Relaxed surfaces of Sr3AsN (Pnma)

Miller indices refer to the conventional cell with roughly a = 7.2 Å, b = 10.2 Å, c = 7.2 Å. A slab's termination, or an adsorbate's site, needn't be the most stable one. Unless it was free, the lattice is the bulk crystal's, which may come from another functional.

A (001) slab (8 As, 8 N and 24 Sr atoms), relaxed in r2SCAN:
40
Lattice="7.2441 0 0 0 10.1772 0 0 0 29.1246" pbc="T T F"
Sr 5.036 0.009 7.985
Sr 5.036 5.08 7.985
N 7.031 0.022 9.246
Sr 0.25 2.544 9.215
N 7.031 5.067 9.246
As 3.834 2.544 9.446
Sr 0.076 7.633 9.364
As 3.828 7.633 9.388
Sr 2.163 0.002 10.588
Sr 2.163 5.086 10.588
Sr 5.739 0.137 11.385
Sr 5.739 4.952 11.385
As 0.139 2.544 12.745
Sr 3.71 7.633 12.669
As 7.215 7.633 12.729
N 3.559 5.095 12.787
N 3.559 10.171 12.787
Sr 3.491 2.544 12.906
Sr 1.414 5.19 14.18
Sr 1.414 10.076 14.18
Sr 5.037 5.19 14.944
Sr 5.037 10.076 14.944
Sr 7.113 2.544 16.219
N 7.181 5.095 16.338
N 7.181 10.171 16.338
As 3.761 2.544 16.379
As 3.593 7.633 16.396
Sr 0.088 7.633 16.455
Sr 2.117 0.137 17.739
Sr 2.117 4.952 17.739
Sr 5.785 0.002 18.537
Sr 5.785 5.086 18.537
As 0.212 2.544 19.679
As 0.206 7.633 19.736
Sr 3.698 7.633 19.761
N 3.409 0.022 19.879
Sr 3.872 2.544 19.91
N 3.409 5.067 19.879
Sr 1.414 0.009 21.14
Sr 1.414 5.08 21.14
